Relaxed structures: SrAuSn2

In SrAuSn2, every Au atom was replaced by Zn, Pt or Hg. Each began in the structure of SrAuSn2, and the atoms and the lattice relaxed within its symmetry.

SrZnSn2 (Cmcm), unstable to distortion according to a learned potential, relaxed in PBEsol (VASP):
{"group": "Cmcm", "cell": {"a": 4.722, "b": 19.071, "c": 4.731}, "sites": [["Sn", "4c", 0, 0.2504, 0.25], ["Sn", "4c", 0, 0.4602, 0.75], ["Sr", "4c", 0, 0.1039, 0.75], ["Zn", "4c", 0, 0.3249, 0.75]]}

SrPtSn2 (Cmcm), relaxed in PBEsol (VASP):
{"group": "Cmcm", "cell": {"a": 4.636, "b": 19.306, "c": 4.599}, "sites": [["Pt", "4c", 0, 0.3218, 0.25], ["Sn", "4c", 0, 0.2501, 0.75], ["Sn", "4c", 0, 0.457, 0.25], ["Sr", "4c", 0, 0.111, 0.25]]}

SrHgSn2 (Cmcm), unstable to distortion according to a learned potential, relaxed in PBEsol (VASP):
{"group": "Cmcm", "cell": {"a": 4.565, "b": 19.844, "c": 5.152}, "sites": [["Hg", "4c", 0, 0.3327, 0.75], ["Sn", "4c", 0, 0.2567, 0.25], ["Sn", "4c", 0, 0.4706, 0.75], ["Sr", "4c", 0, 0.1036, 0.75]]}

SrZnSn2 (Cmcm), held on the lattice of SrAuSn2, relaxed in r2SCAN (VASP):
{"group": "Cmcm", "cell": {"a": 4.708, "b": 20.291, "c": 4.637}, "sites": [["Sn", "4c", 0, 0.2499, 0.75], ["Sn", "4c", 0, 0.4584, 0.25], ["Sr", "4c", 0, 0.1023, 0.25], ["Zn", "4c", 0, 0.3267, 0.25]]}

SrZnSn2 (Cmcm), held on the lattice of SrAuSn2, relaxed in PBEsol (VASP):
{"group": "Cmcm", "cell": {"a": 4.612, "b": 20.116, "c": 4.647}, "sites": [["Sn", "4c", 0, 0.251, 0.25], ["Sn", "4c", 0, 0.4589, 0.75], ["Sr", "4c", 0, 0.1029, 0.75], ["Zn", "4c", 0, 0.3275, 0.75]]}
